Relaxed structures: R3c BiFeO3(11-20) on Pnma Sb2S3(100)

2 cells of BiFeO3(11-20) on 2 of Sb2S3(100), with [2-201] along [010]; the film is strained by +0.5% and −2.6% in the plane and +1.4% along its normal. The learned potential PET-MAD placed the film on the substrate, for up to three pairs of terminations. DFT then relaxed up to 6 Å on each side of the interface, with the rest of the substrate held and the rest of the film rigid, and the same atoms of each slab alone.

The strained slab of R3c BiFeO3(11-20) alone (28 Bi, 28 Fe and 84 O atoms), relaxed in r2SCAN+rVV10:
140
Lattice="7.6777 0 0 0 11.2201 0 0 0 33.6" pbc="T T F"
O 0.921 6.555 7.091
O 0.831 3.176 7.32
O 4.451 1.477 7.363
O 0.888 9.156 7.623
O 6.626 0.083 7.932
O 6.364 5.395 7.876
Bi 6.886 7.564 7.866
Fe 0.799 4.873 8.104
Bi 6.516 2.257 8.218
Bi 2.329 7.74 8.337
Bi 2.651 2.259 8.407
O 2.794 5.192 8.478
Fe 4.665 11.146 8.497
O 2.594 0.03 8.608
Fe 0.676 10.789 8.556
Fe 4.662 5.287 8.69
O 0.487 1.452 9.579
O 0.545 7.194 9.555
O 5.01 9.655 9.67
O 5.107 3.859 9.795
O 4.88 6.676 9.911
O 4.969 1.133 10
O 0.56 4.313 10.003
O 0.531 9.975 10.252
O 2.684 8.462 10.669
O 2.7 2.824 10.796
Fe 4.588 8.106 11.106
Fe 0.722 2.495 11.157
Fe 4.591 2.542 11.232
Bi 2.446 5.053 11.225
Fe 0.677 8.212 11.241
Bi 6.234 10.697 11.218
Bi 6.403 5.04 11.266
Bi 2.508 10.664 11.267
O 6.493 8.431 11.645
O 6.564 2.858 11.71
O 4.383 4.337 12.376
O 4.36 9.914 12.403
O 1.177 1.201 12.532
O 1.167 6.826 12.508
O 1.154 4.048 12.679
O 1.215 9.598 12.753
O 4.459 1.518 12.872
O 4.459 7.128 12.872
O 6.527 0.072 13.669
O 6.527 5.682 13.669
Bi 2.45 2.3 14.027
Fe 4.553 5.386 14.022
Bi 2.45 7.91 14.027
Fe 4.553 10.996 14.022
Bi 6.289 2.301 14.053
Fe 0.714 5.387 14.059
Bi 6.289 7.911 14.053
Fe 0.714 10.997 14.059
O 2.689 0.073 14.412
O 2.689 5.683 14.412
O 0.618 1.52 15.207
O 0.618 7.13 15.207
O 4.949 4.067 15.355
O 4.949 9.677 15.355
O 4.947 1.265 15.539
O 4.947 6.875 15.539
O 0.62 4.323 15.689
O 0.62 9.933 15.689
O 2.688 2.877 16.486
O 2.688 8.487 16.486
Fe 0.714 2.581 16.84
Bi 6.289 5.105 16.845
Fe 0.714 8.191 16.84
Bi 6.289 10.716 16.845
Fe 4.553 2.582 16.876
Bi 2.45 5.106 16.871
Fe 4.553 8.192 16.876
Bi 2.45 10.716 16.871
O 6.528 2.878 17.229
O 6.528 8.488 17.229
O 4.456 4.325 18.024
O 4.456 9.935 18.024
O 1.11 1.262 18.173
O 1.11 6.872 18.173
O 1.109 4.07 18.357
O 1.109 9.68 18.357
O 4.459 1.518 18.507
O 4.459 7.128 18.507
O 6.527 0.072 19.304
O 6.527 5.682 19.304
Bi 2.45 2.3 19.662
Bi 6.289 2.301 19.688
Fe 0.714 5.387 19.694
Fe 4.553 5.386 19.657
Bi 2.45 7.91 19.662
Bi 6.289 7.911 19.688
Fe 0.714 10.997 19.694
Fe 4.553 10.996 19.657
O 2.689 0.073 20.047
O 2.689 5.683 20.047
O 0.618 1.52 20.842
O 0.618 7.13 20.842
O 4.949 4.067 20.991
O 4.949 9.677 20.991
O 4.954 1.244 21.142
O 4.954 6.854 21.142
O 0.575 4.356 21.329
O 0.575 9.966 21.329
O 2.64 2.859 22.086
O 2.64 8.469 22.086
Bi 6.248 5.1 22.429
Bi 6.248 10.71 22.429
Fe 0.75 2.558 22.485
Fe 4.504 2.566 22.476
Bi 2.45 5.114 22.501
Fe 0.75 8.168 22.485
Fe 4.504 8.176 22.476
Bi 2.45 10.725 22.501
O 6.573 2.87 22.846
O 6.573 8.481 22.846
O 4.434 4.254 23.534
O 4.434 9.864 23.534
O 1.14 1.143 23.746
O 1.14 6.753 23.746
O 4.495 1.476 23.998
O 4.495 7.085 23.998
O 1.165 4.027 24.076
O 1.165 9.637 24.076
Bi 6.293 2.123 25.141
Bi 6.293 7.733 25.141
Fe 0.616 5.402 25.163
O 6.361 5.424 25.176
Fe 0.616 11.012 25.163
O 6.361 11.034 25.176
Fe 4.6 4.73 25.359
Fe 4.6 10.34 25.359
Bi 2.593 1.984 25.517
Bi 2.593 7.594 25.517
O 3.098 5.584 25.854
O 3.098 11.194 25.854
O 4.767 3.133 26.271
O 4.767 8.743 26.271
O 0.759 1.103 26.398
O 0.759 6.713 26.398
